Relaxed structures from a DFT study of the gas-phase reaction MoOF4 + HOSiH2OSiH2OH → MoO(OSiH2OSiH2OH)F3 + HF; second reactant: a molecular model of a pair of neighbouring silanols, surface modeled: silica

They can include metastable forms and fragments. Learned potentials proposed many of the starting structures.

A free molecule (3 F, 5 H, 1 Mo, 4 O and 2 Si atoms, singlet), relaxed in ωB97X-D3(BJ):
15
pbc="F F F"
Mo -0.926 -1.366 -0.75
F -2.526 -0.513 -1.096
F -1.782 -2.181 0.697
F 0.649 -1.763 0.19
O -0.947 -2.561 -1.869
O 0.041 -0.041 -1.604
Si 1.333 0.941 -1.292
H 1.236 2.116 -2.179
H 2.57 0.164 -1.507
O 1.257 1.434 0.265
Si 0.425 1.061 1.607
H 0.042 2.297 2.321
H 1.179 0.143 2.484
O -0.963 0.31 1.044
H -1.589 -0.041 1.69

The products' complex (4 F, 6 H, 1 Mo, 4 O and 2 Si atoms, singlet), relaxed in ωB97X-D3(BJ):
17
pbc="F F F"
Mo 0.072 -2.219 0.247
F -1.537 -1.349 -0.272
F 1.866 -2.63 0.199
F 0.898 -0.558 -1.352
F -0.088 -3.084 -1.376
O -0.504 -3.335 1.295
O 0.404 -0.784 1.36
H 0.177 0.082 -1.577
Si 1.029 0.736 1.521
H 1.035 1.06 2.961
H 2.377 0.759 0.922
O 0.053 1.806 0.769
Si -0.832 2.264 -0.513
H -0.113 3.294 -1.283
H -2.17 2.69 -0.056
O -1.015 0.973 -1.565
H -1.653 0.294 -1.281

The reactants' complex (4 F, 6 H, 1 Mo, 4 O and 2 Si atoms, singlet), relaxed in ωB97X-D3(BJ):
17
pbc="F F F"
Mo -1.027 -1.666 1.185
F -1.475 -0.88 2.787
F -0.438 -1.755 -0.57
F 0.76 -1.301 1.628
F -2.728 -1.378 0.559
O -1.101 -3.252 1.572
O -0.892 0.631 0.612
H -0.256 1.102 1.169
Si -1.023 1.234 -0.96
H -1.41 2.655 -0.841
H -2.051 0.404 -1.605
O 0.407 1.12 -1.712
Si 1.971 0.816 -1.297
H 2.353 -0.506 -1.842
H 2.796 1.914 -1.837
O 2.125 0.847 0.34
H 1.989 0.014 0.812
